Relaxed crystal structures

MgZnO2 (P4/mmm), relaxed in HSE06:
{"group": "P4/mmm", "cell": {"a": 3, "c": 4.236}, "sites": [["Zn", "1a", 0, 0, 0], ["Mg", "1d", 0.5, 0.5, 0.5], ["O", "1c", 0.5, 0.5, 0], ["O", "1b", 0, 0, 0.5]]}

SrZnO2 (P4/mmm), relaxed in HSE06:
{"group": "P4/mmm", "cell": {"a": 4.035, "c": 3.396}, "sites": [["Zn", "1a", 0, 0, 0], ["Sr", "1d", 0.5, 0.5, 0.5], ["O", "2f", 0, 0.5, 0]]}

PbZnO2 (P4mm), relaxed in r2SCAN:
{"group": "P4mm", "cell": {"a": 3.952, "c": 4.43}, "sites": [["Zn", "1a", 0, 0, 0], ["Pb", "1b", 0.5, 0.5, 0.3609], ["O", "2c", 0.5, 0, 0.0829]]}

MgZnO2 (P-6m2), relaxed in HSE06:
{"group": "P-6m2", "cell": {"a": 3.474, "c": 4.282}, "sites": [["Zn", "1c", "1/3", "2/3", 0], ["O", "1e", "2/3", "1/3", 0], ["Mg", "1f", "2/3", "1/3", 0.5], ["O", "1d", "1/3", "2/3", 0.5]]}

MgZn3O4 (P3m1), relaxed in HSE06:
{"group": "P3m1", "cell": {"a": 3.257, "c": 10.37}, "sites": [["Mg", "1b", "1/3", "2/3", 0], ["O", "1b", "1/3", "2/3", 0.191], ["Zn", "1c", "2/3", "1/3", 0.2516], ["O", "1c", "2/3", "1/3", 0.4434], ["Zn", "1b", "1/3", "2/3", 0.5024], ["O", "1b", "1/3", "2/3", 0.6945], ["Zn", "1c", "2/3", "1/3", 0.7537], ["O", "1c", "2/3", "1/3", 0.945]]}
